Relaxed structures from a DFT study of CHC adsorbed on Co/Si-terminated CoSi(100) precovered with 13.7 Si per nm²

They can include metastable forms and reference structures, such as a clean host or a free molecule. Learned potentials proposed many of the starting structures, and made any amorphous part.

A slab (C2Co48HSi64), relaxed in rev-vdW-DF2 with the first 48 atoms held:
115
Lattice="12.4992 0 0 -3.1248 9.3744 0 0 0 25" pbc="T T F"
Co 0 2.219 6
Co 6.25 2.219 6
Co 3.125 5.344 6
Co 9.374 5.344 6
Co 0 8.469 6
Co 6.25 8.469 6
Si 0.983 0 6.055
Si 7.232 0 6.055
Si 4.107 3.125 6.055
Si 10.357 3.125 6.055
Si 0.983 6.25 6.055
Si 7.232 6.25 6.055
Si 4.687 0.58 6.874
Si 10.937 0.58 6.874
Co 2.468 1.562 6.929
Co 8.718 1.562 6.929
Si 1.562 3.704 6.874
Si 7.812 3.704 6.874
Co -0.657 4.687 6.929
Co 5.593 4.687 6.929
Si -1.562 6.829 6.874
Si 4.687 6.829 6.874
Co 2.468 7.812 6.929
Co 8.718 7.812 6.929
Co 4.687 2.468 8.21
Co 10.937 2.468 8.21
Co 1.562 5.593 8.21
Co 7.812 5.593 8.21
Co -1.562 8.718 8.21
Co 4.687 8.718 8.21
Si 0.58 1.562 8.264
Si 6.829 1.562 8.264
Si 3.704 4.687 8.264
Si 9.954 4.687 8.264
Si 0.58 7.812 8.264
Si 6.829 7.812 8.264
Co 5.344 0 9.139
Co 11.594 0 9.139
Si 3.125 0.983 9.084
Si 9.374 0.983 9.084
Co 2.219 3.125 9.139
Co 8.469 3.125 9.139
Si 0 4.107 9.084
Si 6.25 4.107 9.084
Co -0.906 6.25 9.139
Co 5.344 6.25 9.139
Si 3.125 7.232 9.084
Si 9.374 7.232 9.084
Co 0.016 2.226 10.407
Co 6.261 2.22 10.407
Co 3.12 5.33 10.443
Co 9.374 5.339 10.432
Co 0.001 8.452 10.424
Co 6.251 8.46 10.437
Si 0.987 0.02 10.485
Si 7.242 0.012 10.501
Si 4.113 3.127 10.476
Si 10.367 3.137 10.476
Si 0.984 6.226 10.485
Si 7.231 6.251 10.482
Si 4.684 0.583 11.257
Si 10.957 0.582 11.28
Si 1.551 3.676 11.311
Si 7.803 3.688 11.289
Si -1.574 6.845 11.294
Si 4.69 6.848 11.297
Co 2.514 7.804 11.293
Co 8.732 7.816 11.333
Co 2.442 1.567 11.365
Co 8.695 1.578 11.368
Co -0.655 4.714 11.378
Co 5.602 4.703 11.357
Co 4.702 2.449 12.585
Co 10.959 2.456 12.569
Si 3.721 4.602 12.697
Si 9.981 4.638 12.728
Co 1.503 5.468 12.675
Co 7.806 5.495 12.651
Si 0.635 7.718 12.665
Si 6.854 7.768 12.749
Co -1.515 8.731 12.665
Co 4.727 8.752 12.734
Si 6.841 1.593 12.825
Si 0.591 1.577 12.868
Si 9.48 0.945 13.449
Si 3.075 7.176 13.446
Co 2.22 9.287 13.413
Si 3.211 0.9 13.468
Si 9.338 7.164 13.476
Co 8.489 9.281 13.526
Si 6.177 4.036 13.573
Co -0.966 6.274 13.567
Co 5.284 6.282 13.55
Co 2.239 3.076 13.719
Co 8.462 3.116 13.699
Si -0.064 4.013 13.665
Si 2.695 5.248 14.841
Si 8.349 5.187 14.896
Si -0.704 8.097 14.862
Si 6.7 0.011 15.192
Si 5.351 7.841 15.195
Si 7.18 9.353 15.547
Si 0.089 0.396 15.563
Si 3.431 2.237 15.631
Si 9.672 2.291 15.597
Si -1.894 5.75 15.615
Si 1.176 9.338 15.563
Si 7.383 2.233 15.684
Si 1.133 2.528 15.746
Si 6.143 5.68 15.787
Si 5.413 3.5 15.875
Si -0.913 3.664 15.972
C -2.064 8.319 16.145
C -2.374 7.159 16.77
H 9.349 7.071 17.546

A slab (C2Co48HSi64), relaxed in rev-vdW-DF2 with the first 48 atoms held:
115
Lattice="12.4992 0 0 -3.1248 9.3744 0 0 0 25" pbc="T T F"
Co 0 2.219 6
Co 6.25 2.219 6
Co 3.125 5.344 6
Co 9.374 5.344 6
Co 0 8.469 6
Co 6.25 8.469 6
Si 0.983 0 6.055
Si 7.232 0 6.055
Si 4.107 3.125 6.055
Si 10.357 3.125 6.055
Si 0.983 6.25 6.055
Si 7.232 6.25 6.055
Si 4.687 0.58 6.874
Si 10.937 0.58 6.874
Co 2.468 1.562 6.929
Co 8.718 1.562 6.929
Si 1.562 3.704 6.874
Si 7.812 3.704 6.874
Co -0.657 4.687 6.929
Co 5.593 4.687 6.929
Si -1.562 6.829 6.874
Si 4.687 6.829 6.874
Co 2.468 7.812 6.929
Co 8.718 7.812 6.929
Co 4.687 2.468 8.21
Co 10.937 2.468 8.21
Co 1.562 5.593 8.21
Co 7.812 5.593 8.21
Co -1.562 8.718 8.21
Co 4.687 8.718 8.21
Si 0.58 1.562 8.264
Si 6.829 1.562 8.264
Si 3.704 4.687 8.264
Si 9.954 4.687 8.264
Si 0.58 7.812 8.264
Si 6.829 7.812 8.264
Co 5.344 0 9.139
Co 11.594 0 9.139
Si 3.125 0.983 9.084
Si 9.374 0.983 9.084
Co 2.219 3.125 9.139
Co 8.469 3.125 9.139
Si 0 4.107 9.084
Si 6.25 4.107 9.084
Co -0.906 6.25 9.139
Co 5.344 6.25 9.139
Si 3.125 7.232 9.084
Si 9.374 7.232 9.084
Co 0.009 2.22 10.408
Co 6.278 2.226 10.402
Co 3.13 5.341 10.435
Co 9.366 5.335 10.44
Co -0.015 8.454 10.428
Co 6.253 8.451 10.439
Si 0.98 0.01 10.505
Si 7.246 0.013 10.491
Si 4.124 3.139 10.453
Si 10.361 3.131 10.485
Si 0.98 6.246 10.481
Si 7.231 6.237 10.492
Si 4.692 0.577 11.245
Si 10.941 0.576 11.28
Co 2.439 1.578 11.345
Si 1.56 3.695 11.289
Si 7.814 3.678 11.312
Si 4.686 6.842 11.308
Si -1.575 6.857 11.301
Co 2.496 7.813 11.299
Co 8.741 7.8 11.324
Co 8.702 1.561 11.377
Co -0.653 4.707 11.351
Co 5.615 4.707 11.373
Co 4.715 2.443 12.525
Co 10.968 2.456 12.591
Co 1.53 5.517 12.638
Si 3.739 4.617 12.675
Si 9.991 4.641 12.746
Co 7.787 5.477 12.705
Si 6.859 7.728 12.748
Si 0.597 7.77 12.715
Co 4.746 8.723 12.723
Co -1.536 8.783 12.736
Si 0.596 1.611 12.844
Si 6.846 1.571 12.845
Si 3.234 0.95 13.423
Si 3.031 7.204 13.45
Co 2.197 9.304 13.439
Si 9.497 0.909 13.489
Co -0.957 6.289 13.51
Si 9.329 7.134 13.475
Co 8.48 9.276 13.471
Co 2.29 3.103 13.644
Si 6.164 3.927 13.629
Si 0.002 4.054 13.564
Co 5.267 6.223 13.628
Co 8.503 3.077 13.697
Si 2.773 5.25 14.833
Si 8.422 5.117 14.928
Si 5.165 8.009 14.941
Si -0.852 7.971 15.105
Si 0.567 0.248 15.223
Si 6.537 0.063 15.347
Si 4.193 0.009 15.56
Si 10.772 0.27 15.65
Si 3.523 2.366 15.565
Si 9.768 2.398 15.601
Si 7.459 2.221 15.687
Si 1.223 2.495 15.691
Si 6.204 5.661 15.71
Si -1.897 5.896 15.681
Si -0.8 3.799 15.823
Si 5.552 3.502 16.073
C 6.611 8.207 16.117
C 6.822 7.054 16.799
H 7.577 6.926 17.587

A slab (Co48Si64), relaxed in rev-vdW-DF2 with the first 48 atoms held:
112
Lattice="12.4992 0 0 -3.1248 9.3744 0 0 0 25" pbc="T T F"
Co 0 2.219 6
Co 6.25 2.219 6
Co 3.125 5.344 6
Co 9.374 5.344 6
Co 0 8.469 6
Co 6.25 8.469 6
Si 0.983 0 6.055
Si 7.232 0 6.055
Si 4.107 3.125 6.055
Si 10.357 3.125 6.055
Si 0.983 6.25 6.055
Si 7.232 6.25 6.055
Si 4.687 0.58 6.874
Si 10.937 0.58 6.874
Co 2.468 1.562 6.929
Co 8.718 1.562 6.929
Si 1.562 3.704 6.874
Si 7.812 3.704 6.874
Co -0.657 4.687 6.929
Co 5.593 4.687 6.929
Si -1.562 6.829 6.874
Si 4.687 6.829 6.874
Co 2.468 7.812 6.929
Co 8.718 7.812 6.929
Co 4.687 2.468 8.21
Co 10.937 2.468 8.21
Co 1.562 5.593 8.21
Co 7.812 5.593 8.21
Co -1.562 8.718 8.21
Co 4.687 8.718 8.21
Si 0.58 1.562 8.264
Si 6.829 1.562 8.264
Si 3.704 4.687 8.264
Si 9.954 4.687 8.264
Si 0.58 7.812 8.264
Si 6.829 7.812 8.264
Co 5.344 0 9.139
Co 11.594 0 9.139
Si 3.125 0.983 9.084
Si 9.374 0.983 9.084
Co 2.219 3.125 9.139
Co 8.469 3.125 9.139
Si 0 4.107 9.084
Si 6.25 4.107 9.084
Co -0.906 6.25 9.139
Co 5.344 6.25 9.139
Si 3.125 7.232 9.084
Si 9.374 7.232 9.084
Co 0.012 2.221 10.406
Co 6.267 2.22 10.406
Co 3.124 5.334 10.438
Co 9.372 5.336 10.434
Co -0.005 8.461 10.431
Co 6.243 8.455 10.428
Si 0.986 0.014 10.505
Si 7.238 0.011 10.505
Si 4.12 3.126 10.473
Si 10.363 3.135 10.48
Si 0.98 6.243 10.486
Si 7.231 6.239 10.479
Si 4.696 0.584 11.262
Si 10.94 0.588 11.261
Si 1.557 3.689 11.297
Si 7.809 3.679 11.304
Co -0.651 4.705 11.347
Si 4.682 6.846 11.297
Si -1.572 6.856 11.294
Co 2.492 7.807 11.31
Co 8.738 7.799 11.308
Co 2.449 1.575 11.363
Co 8.696 1.572 11.373
Co 5.607 4.697 11.353
Co 4.723 2.45 12.584
Co 10.963 2.465 12.585
Si 3.736 4.614 12.688
Co 1.522 5.501 12.653
Co 7.805 5.493 12.66
Si 0.611 7.761 12.734
Si 6.845 7.757 12.718
Co 4.721 8.744 12.725
Co -1.531 8.773 12.728
Si 0.593 1.608 12.841
Si 9.993 4.641 12.751
Si 6.856 1.586 12.859
Co 8.472 9.269 13.421
Si 3.239 0.918 13.453
Si 9.49 0.922 13.459
Co -0.961 6.297 13.497
Co 5.287 6.286 13.549
Si 9.331 7.139 13.456
Si 3.084 7.18 13.46
Co 2.221 9.279 13.45
Si 6.188 4.037 13.588
Si -0.03 4.065 13.586
Co 2.266 3.085 13.689
Co 8.479 3.109 13.723
Si 2.713 5.229 14.831
Si 8.383 5.23 14.92
Si -0.857 7.926 15.124
Si 5.424 7.91 15.148
Si 0.457 0.116 15.197
Si 3.549 9.369 15.266
Si 7.39 9.3 15.522
Si 9.731 2.203 15.616
Si 3.463 2.258 15.612
Si -1.858 5.789 15.631
Si 1.122 9.31 15.558
Si 7.429 2.216 15.691
Si 1.155 2.373 15.688
Si -0.868 3.632 15.808
Si 6.149 5.703 15.761
Si 5.465 3.501 15.913
